Relaxed surfaces of Mn3Ge (Pm-3m)

Miller indices refer to the conventional cell with roughly a = 3.7 Å. A slab's termination, or an adsorbate's site, needn't be the most stable one. Unless it was free, the lattice is the bulk crystal's, which may come from another functional.

A (111) slab with O added as an adsorbate (8 Ge, 24 Mn and 1 O atoms, net moment 1.2 μB), relaxed in RPBE with the first 16 atoms held:
33
Lattice="5.3325 0 0 0 9.1065 0 0 0 20.8754" pbc="T T F"
Ge 2.666 4.552 5.733
Ge 0 9.105 5.733
Mn 1.331 2.307 5.913
Mn 4.002 2.307 5.913
Mn 1.336 6.86 5.913
Mn 3.997 6.86 5.913
Mn 2.666 0.134 5.992
Mn 0 4.687 5.992
Mn 1.333 0.707 8.095
Mn 3.999 0.707 8.095
Ge 0 2.923 8.051
Mn 1.333 5.26 8.095
Mn 3.999 5.26 8.095
Ge 2.666 7.476 8.051
Mn 2.666 3.078 8.163
Mn 0 7.631 8.163
Ge 2.666 1.426 10.236
Mn 1.337 3.766 10.243
Mn 3.996 3.766 10.243
Ge 0 5.969 10.201
Mn 1.331 8.322 10.218
Mn 4.001 8.322 10.218
Mn 0 1.546 10.312
Mn 2.666 6.116 10.304
Mn 1.301 2.211 12.433
Mn 4.032 2.211 12.433
Ge 2.666 4.451 12.397
Mn 1.348 6.752 12.371
Mn 3.984 6.752 12.371
Ge 0 8.941 12.446
Mn 2.666 0.035 12.517
Mn 0 4.591 12.558
O 0 2.993 13.574

A (111) slab with O added as an adsorbate (8 Ge, 24 Mn and 1 O atoms, net moment 0.5 μB), relaxed in RPBE with the first 16 atoms held:
33
Lattice="5.3325 0 0 0 9.1065 0 0 0 20.8754" pbc="T T F"
Ge 2.666 4.552 5.733
Ge 0 9.105 5.733
Mn 1.331 2.307 5.913
Mn 4.002 2.307 5.913
Mn 1.336 6.86 5.913
Mn 3.997 6.86 5.913
Mn 2.666 0.134 5.992
Mn 0 4.687 5.992
Mn 1.333 0.707 8.095
Mn 3.999 0.707 8.095
Ge 0 2.923 8.051
Mn 1.333 5.26 8.095
Mn 3.999 5.26 8.095
Ge 2.666 7.476 8.051
Mn 2.666 3.078 8.163
Mn 0 7.631 8.163
Ge 2.667 1.417 10.208
Ge 0 5.971 10.176
Mn 1.333 8.339 10.22
Mn 4 8.338 10.22
Mn 1.342 3.763 10.259
Mn 3.991 3.763 10.259
Mn 2.666 6.11 10.304
Mn 0 1.58 10.369
Ge 2.666 4.5 12.439
Mn 1.351 6.759 12.367
Mn 3.981 6.759 12.367
Ge 0 8.954 12.371
Mn 1.365 2.248 12.538
Mn 3.969 2.248 12.538
Mn 0 4.555 12.499
Mn 2.666 9.092 12.585
O 2.667 1.492 13.711

A (111) slab with CO added as an adsorbate (1 C, 8 Ge, 24 Mn and 1 O atoms, net moment 3 μB), relaxed in RPBE with the first 16 atoms held:
34
Lattice="5.3325 0 0 0 9.1065 0 0 0 20.8754" pbc="T T F"
Ge 2.666 4.552 5.733
Ge 0 9.105 5.733
Mn 1.331 2.307 5.913
Mn 4.002 2.307 5.913
Mn 1.336 6.86 5.913
Mn 3.997 6.86 5.913
Mn 2.666 0.134 5.992
Mn 0 4.687 5.992
Mn 1.333 0.707 8.095
Mn 3.999 0.707 8.095
Ge 0 2.923 8.051
Mn 1.333 5.26 8.095
Mn 3.999 5.26 8.095
Ge 2.666 7.476 8.051
Mn 2.666 3.078 8.163
Mn 0 7.631 8.163
Ge 2.666 1.427 10.209
Mn 1.33 3.774 10.234
Mn 4.003 3.774 10.234
Ge 0 5.96 10.189
Mn 0 1.535 10.348
Mn 2.666 6.107 10.34
Mn 1.324 8.312 10.254
Mn 4.009 8.312 10.254
Mn 1.305 2.223 12.442
Mn 4.027 2.223 12.442
Ge 2.666 4.376 12.427
Mn 0 4.514 12.439
Mn 1.325 6.649 12.436
Mn 4.007 6.649 12.436
Ge 0 8.932 12.483
Mn 2.666 9.055 12.529
C 0 4.589 14.256
O 0 4.614 15.427

A (111) slab with H added as an adsorbate (16 Ge, 1 H and 48 Mn atoms, net moment 1.2 μB), relaxed in RPBE with the first 32 atoms held:
65
Lattice="5.3325 9.1065 0 -5.3325 9.1065 0 0 0 20.8754" pbc="T T F"
Mn 0 4.414 5.818
Mn -2.666 8.968 5.818
Mn 2.666 8.968 5.818
Mn 0 13.521 5.818
Ge 0 8.86 5.853
Ge -2.666 13.413 5.853
Ge 2.666 13.413 5.853
Ge 0 17.966 5.853
Mn -1.35 6.621 5.959
Mn 1.35 6.621 5.959
Mn -4.016 11.174 5.959
Mn -1.317 11.174 5.959
Mn 1.317 11.174 5.959
Mn 4.016 11.174 5.959
Mn -1.35 15.728 5.959
Mn 1.35 15.728 5.959
Mn 0 1.516 8.051
Mn -1.333 3.699 8.119
Mn 1.333 3.699 8.119
Mn -2.666 6.07 8.051
Mn 2.666 6.07 8.051
Mn -3.999 8.252 8.119
Mn -1.333 8.252 8.119
Mn 1.333 8.252 8.119
Mn 3.999 8.252 8.119
Mn 0 10.623 8.051
Mn -1.333 12.805 8.119
Mn 1.333 12.805 8.119
Ge 0 5.915 8.163
Ge -2.666 10.468 8.163
Ge 2.666 10.468 8.163
Ge 0 15.022 8.163
Mn 0 7.59 10.218
Mn -2.668 12.129 10.228
Mn 2.668 12.129 10.228
Mn 0 16.687 10.22
Ge 0 2.887 10.26
Mn -1.332 5.198 10.29
Mn 1.332 5.198 10.29
Ge -2.667 7.439 10.274
Ge 2.667 7.439 10.274
Mn -4.005 9.757 10.286
Mn -1.329 9.753 10.286
Mn 1.329 9.753 10.286
Mn 4.005 9.757 10.286
Ge 0 11.991 10.277
Mn -1.341 14.309 10.28
Mn 1.341 14.309 10.28
Mn -1.297 2.236 12.42
Mn 1.297 2.236 12.42
Mn 0 4.558 12.425
Mn -1.337 6.774 12.433
Mn 1.337 6.774 12.433
Mn -2.671 9.171 12.368
Mn 2.671 9.171 12.368
Mn -1.332 11.335 12.441
Mn 1.332 11.335 12.441
Mn 0 13.717 12.368
Mn -1.34 15.892 12.433
Mn 1.34 15.892 12.433
Ge 0 9.028 12.634
Ge -2.659 13.576 12.599
Ge 2.659 13.576 12.599
Ge 0 18.127 12.607
H 0 3.02 13.426

A (111) slab with H added as an adsorbate (16 Ge, 1 H and 48 Mn atoms, net moment 0.5 μB), relaxed in RPBE with the first 32 atoms held:
65
Lattice="5.3325 9.1065 0 -5.3325 9.1065 0 0 0 20.8754" pbc="T T F"
Ge 0 -0.001 5.733
Ge -2.666 4.552 5.733
Ge 2.666 4.552 5.733
Ge 0 9.105 5.733
Mn -1.331 2.307 5.913
Mn 1.331 2.307 5.913
Mn -3.997 6.86 5.913
Mn -1.336 6.86 5.913
Mn 1.336 6.86 5.913
Mn 3.997 6.86 5.913
Mn -1.331 11.413 5.913
Mn 1.331 11.413 5.913
Mn 0 4.687 5.992
Mn -2.666 9.24 5.992
Mn 2.666 9.24 5.992
Mn 0 13.794 5.992
Ge 0 2.923 8.051
Mn -1.333 5.26 8.095
Mn 1.333 5.26 8.095
Ge -2.666 7.476 8.051
Ge 2.666 7.476 8.051
Mn -3.999 9.813 8.095
Mn -1.333 9.813 8.095
Mn 1.333 9.813 8.095
Mn 3.999 9.813 8.095
Ge 0 12.03 8.051
Mn -1.333 14.367 8.095
Mn 1.333 14.367 8.095
Mn 0 7.631 8.163
Mn -2.666 12.184 8.163
Mn 2.666 12.184 8.163
Mn 0 16.737 8.163
Mn 1.343 3.76 10.25
Ge 0.003 5.963 10.185
Mn 1.323 8.322 10.241
Mn 4.01 8.322 10.241
Ge -2.666 10.518 10.186
Ge 2.666 10.516 10.192
Mn -1.343 12.866 10.25
Ge -0.003 15.069 10.185
Mn -0.001 1.549 10.341
Mn -1.346 3.77 10.251
Mn -2.666 6.099 10.337
Mn 2.666 6.091 10.326
Mn -4.008 8.323 10.257
Mn -1.325 8.323 10.257
Mn 0.001 10.655 10.341
Mn 1.346 12.877 10.251
Mn -1.35 6.678 12.389
Mn 1.349 6.698 12.393
Mn -3.982 11.239 12.412
Mn -1.35 11.239 12.412
Mn 1.305 11.249 12.407
Mn 4.027 11.249 12.407
Mn -1.349 15.804 12.393
Mn 1.35 15.785 12.389
Mn 0.009 4.48 12.532
Ge 0.009 8.923 12.497
Mn 2.666 9.046 12.533
Ge -2.666 13.491 12.469
Ge 2.666 13.475 12.531
Mn -0.009 13.586 12.532
Ge -0.008 18.03 12.497
Mn -2.666 9.018 12.585
H -2.666 10.624 13.524

A (111) slab with H added as an adsorbate (16 Ge, 1 H and 48 Mn atoms, net moment 1.4 μB), relaxed in RPBE with the first 32 atoms held:
65
Lattice="5.3325 9.1065 0 -5.3325 9.1065 0 0 0 20.8754" pbc="T T F"
Ge 0 -0.001 5.733
Ge -2.666 4.552 5.733
Ge 2.666 4.552 5.733
Ge 0 9.105 5.733
Mn -1.331 2.307 5.913
Mn 1.331 2.307 5.913
Mn -3.997 6.86 5.913
Mn -1.336 6.86 5.913
Mn 1.336 6.86 5.913
Mn 3.997 6.86 5.913
Mn -1.331 11.413 5.913
Mn 1.331 11.413 5.913
Mn 0 4.687 5.992
Mn -2.666 9.24 5.992
Mn 2.666 9.24 5.992
Mn 0 13.794 5.992
Ge 0 2.923 8.051
Mn -1.333 5.26 8.095
Mn 1.333 5.26 8.095
Ge -2.666 7.476 8.051
Ge 2.666 7.476 8.051
Mn -3.999 9.813 8.095
Mn -1.333 9.813 8.095
Mn 1.333 9.813 8.095
Mn 3.999 9.813 8.095
Ge 0 12.03 8.051
Mn -1.333 14.367 8.095
Mn 1.333 14.367 8.095
Mn 0 7.631 8.163
Mn -2.666 12.184 8.163
Mn 2.666 12.184 8.163
Mn 0 16.737 8.163
Mn -1.342 3.765 10.249
Mn 1.342 3.765 10.249
Ge 0 5.959 10.201
Ge -2.671 10.514 10.2
Ge 2.671 10.514 10.2
Mn -1.346 12.874 10.249
Mn 1.346 12.874 10.249
Ge 0 15.063 10.191
Mn 0 1.533 10.319
Mn -2.664 6.09 10.338
Mn 2.664 6.09 10.338
Mn -4.009 8.308 10.262
Mn -1.32 8.321 10.257
Mn 1.32 8.321 10.257
Mn 4.009 8.308 10.262
Mn 0 10.651 10.34
Mn -1.35 6.689 12.402
Mn 1.35 6.689 12.402
Mn -4.035 11.238 12.389
Mn -1.335 11.235 12.397
Mn 1.335 11.235 12.397
Mn 4.035 11.238 12.389
Mn -1.352 15.783 12.413
Mn 1.352 15.783 12.413
Ge 0 8.924 12.527
Ge -2.673 13.464 12.522
Ge 2.673 13.464 12.522
Ge 0 18.019 12.528
Mn 0 4.498 12.573
Mn -2.671 9.037 12.561
Mn 2.671 9.037 12.561
Mn 0 13.578 12.552
H -0.001 2.861 13.403

A (111) slab (16 Ge and 48 Mn atoms), relaxed in RPBE with the first 32 atoms held:
64
Lattice="5.3325 9.1065 0 -5.3325 9.1065 0 0 0 20.8754" pbc="T T F"
Mn 0 4.414 5.818
Mn -2.666 8.968 5.818
Mn 2.666 8.968 5.818
Mn 0 13.521 5.818
Ge 0 8.86 5.853
Ge -2.666 13.413 5.853
Ge 2.666 13.413 5.853
Ge 0 17.966 5.853
Mn -1.35 6.621 5.959
Mn 1.35 6.621 5.959
Mn -4.016 11.174 5.959
Mn -1.317 11.174 5.959
Mn 1.317 11.174 5.959
Mn 4.016 11.174 5.959
Mn -1.35 15.728 5.959
Mn 1.35 15.728 5.959
Mn 0 1.516 8.051
Mn -1.333 3.699 8.119
Mn 1.333 3.699 8.119
Mn -2.666 6.07 8.051
Mn 2.666 6.07 8.051
Mn -3.999 8.252 8.119
Mn -1.333 8.252 8.119
Mn 1.333 8.252 8.119
Mn 3.999 8.252 8.119
Mn 0 10.623 8.051
Mn -1.333 12.805 8.119
Mn 1.333 12.805 8.119
Ge 0 5.915 8.163
Ge -2.666 10.468 8.163
Ge 2.666 10.468 8.163
Ge 0 15.022 8.163
Mn 0 7.579 10.22
Mn -2.667 12.134 10.22
Mn 2.667 12.134 10.22
Mn 0 16.686 10.221
Ge 0 2.887 10.272
Mn -1.34 5.198 10.288
Mn 1.34 5.198 10.288
Ge -2.666 7.44 10.273
Ge 2.666 7.44 10.273
Mn -4.006 9.751 10.288
Mn -1.326 9.75 10.287
Mn 1.326 9.75 10.287
Mn 4.006 9.751 10.288
Ge 0 11.993 10.272
Mn -1.34 14.305 10.288
Mn 1.34 14.305 10.288
Mn 0 4.625 12.375
Mn -1.339 6.801 12.433
Mn 1.339 6.801 12.433
Mn -2.667 9.18 12.375
Mn 2.667 9.18 12.375
Mn -4.007 11.354 12.432
Mn -1.326 11.354 12.432
Mn 1.326 11.354 12.432
Mn 4.007 11.354 12.432
Mn 0 13.733 12.375
Mn -1.34 15.908 12.433
Mn 1.34 15.908 12.433
Ge 0 9.046 12.633
Ge -2.666 13.598 12.634
Ge 2.666 13.598 12.634
Ge 0 18.152 12.634

A (111) slab with N added as an adsorbate (16 Ge, 48 Mn and 1 N atoms, net moment 1.7 μB), relaxed in RPBE with the first 32 atoms held:
65
Lattice="5.3325 9.1065 0 -5.3325 9.1065 0 0 0 20.8754" pbc="T T F"
Ge 0 -0.001 5.733
Ge -2.666 4.552 5.733
Ge 2.666 4.552 5.733
Ge 0 9.105 5.733
Mn -1.331 2.307 5.913
Mn 1.331 2.307 5.913
Mn -3.997 6.86 5.913
Mn -1.336 6.86 5.913
Mn 1.336 6.86 5.913
Mn 3.997 6.86 5.913
Mn -1.331 11.413 5.913
Mn 1.331 11.413 5.913
Mn 0 4.687 5.992
Mn -2.666 9.24 5.992
Mn 2.666 9.24 5.992
Mn 0 13.794 5.992
Ge 0 2.923 8.051
Mn -1.333 5.26 8.095
Mn 1.333 5.26 8.095
Ge -2.666 7.476 8.051
Ge 2.666 7.476 8.051
Mn -3.999 9.813 8.095
Mn -1.333 9.813 8.095
Mn 1.333 9.813 8.095
Mn 3.999 9.813 8.095
Ge 0 12.03 8.051
Mn -1.333 14.367 8.095
Mn 1.333 14.367 8.095
Mn 0 7.631 8.163
Mn -2.666 12.184 8.163
Mn 2.666 12.184 8.163
Mn 0 16.737 8.163
Mn -1.342 3.776 10.239
Mn 1.34 3.766 10.225
Ge 0.011 5.971 10.209
Mn -4.003 8.328 10.226
Mn -1.33 8.328 10.226
Ge -2.666 10.519 10.187
Ge 2.666 10.517 10.204
Mn -1.34 12.872 10.225
Mn 1.342 12.882 10.239
Ge -0.011 15.077 10.209
Mn 0.006 1.552 10.32
Mn -2.666 6.106 10.341
Mn 2.666 6.09 10.314
Mn 1.319 8.315 10.27
Mn 4.013 8.315 10.27
Mn -0.006 10.659 10.32
Mn -1.328 6.74 12.41
Mn 1.388 6.728 12.435
Mn -4.017 11.279 12.396
Mn -1.316 11.279 12.395
Mn 1.313 11.271 12.378
Mn 4.02 11.271 12.378
Mn -1.388 15.835 12.435
Mn 1.328 15.847 12.41
Mn 0.009 4.534 12.53
Ge -0.034 8.968 12.469
Mn -2.666 9.072 12.519
Ge -2.666 13.475 12.454
Ge 2.666 13.511 12.493
Mn -0.009 13.641 12.53
Ge 0.034 18.074 12.469
Mn 2.666 9.082 12.562
N 2.666 7.514 13.489
